Relaxed structures: P-4m2 HgCdTe2(001) [zincblende (100)] on I4/mmm CaO2(001)

2 cells of HgCdTe2(001) on 4 of CaO2(001), with [110] along [100]; the film is strained by +0.4% and +0.4% in the plane and −0.6% along its normal. The learned potential PET-MAD placed the film on the substrate, for up to three pairs of terminations. DFT then relaxed up to 6 Å on each side of the interface, with the rest of the substrate held and the rest of the film rigid, and the same atoms of each slab alone.

The interface (24 Ca, 8 Cd, 8 Hg, 48 O and 16 Te atoms), relaxed in r2SCAN+rVV10:
104
Lattice="6.5462 0 0 0 6.5462 0 0 0 57.6" pbc="T T F"
O 3.271 3.264 6.774
O 6.544 3.264 6.774
O 3.271 6.537 6.774
O 6.544 6.537 6.774
Ca 1.634 1.629 7.596
Ca 4.907 1.629 7.596
Ca 1.634 4.902 7.596
Ca 4.907 4.902 7.596
O 0 3.267 8.283
O 3.273 3.267 8.283
O 0 6.54 8.283
O 3.273 6.54 8.283
O 1.622 1.641 10.136
O 4.895 1.641 10.136
O 1.622 4.914 10.136
O 4.895 4.914 10.136
Ca 3.264 0.001 10.897
Ca 6.537 0.001 10.897
Ca 3.264 3.274 10.897
Ca 6.537 3.274 10.897
O 1.637 1.637 11.633
O 4.91 1.637 11.633
O 1.637 4.91 11.633
O 4.91 4.91 11.633
O 0 0 13.447
O 3.273 0 13.447
O 0 3.273 13.447
O 3.273 3.273 13.447
Ca 1.637 1.637 14.198
Ca 4.91 1.637 14.198
Ca 1.637 4.91 14.198
Ca 4.91 4.91 14.198
O 0 0 14.95
O 3.273 0 14.95
O 0 3.273 14.95
O 3.273 3.273 14.95
O 1.637 1.637 16.764
O 4.91 1.637 16.764
O 1.637 4.91 16.764
O 4.91 4.91 16.764
Ca 0 0 17.515
Ca 3.273 0 17.515
Ca 0 3.273 17.515
Ca 3.273 3.273 17.515
O 1.637 1.637 18.267
O 4.91 1.637 18.267
O 1.637 4.91 18.267
O 4.91 4.91 18.267
O 0 0 20.08
O 3.273 0 20.08
O 0 3.273 20.08
O 3.273 3.273 20.08
Ca 1.637 1.608 20.832
Ca 4.911 1.613 20.836
Ca 1.63 4.88 20.807
Ca 4.904 4.885 20.831
O 0.005 3.227 21.574
O 3.265 3.225 21.569
O 3.258 6.485 21.573
O 6.544 6.486 21.569
O 4.884 1.613 23.37
O 1.598 1.682 23.407
O 4.963 4.877 23.409
O 1.712 4.973 23.434
Ca 3.276 3.266 24.017
Ca 0.003 6.545 24.015
Ca 3.296 0.011 24.169
Ca 6.532 3.255 24.192
O 1.666 1.576 24.908
O 4.938 1.636 24.873
O 1.569 4.839 24.93
O 4.851 4.911 24.91
Hg 1.787 5.072 27.602
Te 3.651 0.391 27.781
Te 6.466 3.206 27.777
Cd 1.775 1.786 29.444
Cd 5.046 5.062 29.443
Te 0.148 0.141 31.081
Te 3.402 3.434 31.08
Hg 5.049 1.788 32.704
Hg 1.776 5.061 32.704
Te 3.412 0.152 34.34
Te 0.139 3.425 34.34
Cd 1.776 1.788 35.962
Cd 5.049 5.061 35.962
Te 0.139 0.152 37.584
Te 3.412 3.425 37.584
Hg 5.049 1.788 39.221
Hg 1.776 5.061 39.221
Te 3.412 0.152 40.857
Te 0.139 3.425 40.857
Cd 1.776 1.788 42.479
Cd 5.049 5.061 42.479
Te 0.139 0.152 44.101
Te 3.412 3.425 44.101
Hg 5.049 1.788 45.738
Hg 1.776 5.061 45.738
Te 3.424 0.154 47.375
Te 0.135 3.413 47.374
Cd 1.778 1.783 48.997
Cd 5.057 5.061 48.998
Te 3.188 3.648 50.682
Te 0.368 6.47 50.692
Hg 5.047 1.783 50.792

The strained slab of P-4m2 HgCdTe2(001) [zincblende (100)] alone (8 Cd, 8 Hg and 16 Te atoms), relaxed in r2SCAN+rVV10:
32
Lattice="6.5462 0 0 0 6.5462 0 0 0 38.4" pbc="T T F"
Hg 1.772 5.064 7.626
Te 3.632 0.383 7.74
Te 6.452 3.204 7.734
Cd 1.764 1.79 9.425
Cd 5.036 5.061 9.427
Te 0.142 0.138 11.049
Te 3.4 3.425 11.05
Hg 5.047 1.781 12.686
Hg 1.774 5.054 12.686
Te 3.411 0.145 14.322
Te 0.138 3.418 14.322
Cd 1.774 1.781 15.944
Cd 5.047 5.054 15.944
Te 0.138 0.145 17.567
Te 3.411 3.418 17.567
Hg 5.047 1.781 19.203
Hg 1.774 5.054 19.203
Te 3.411 0.145 20.839
Te 0.138 3.418 20.839
Cd 1.774 1.781 22.462
Cd 5.047 5.054 22.462
Te 0.138 0.145 24.084
Te 3.411 3.418 24.084
Hg 5.047 1.781 25.72
Hg 1.774 5.054 25.72
Te 3.422 0.148 27.357
Te 0.133 3.406 27.356
Cd 1.777 1.776 28.979
Cd 5.055 5.054 28.98
Te 3.187 3.641 30.664
Te 0.367 6.463 30.674
Hg 5.046 1.776 30.774
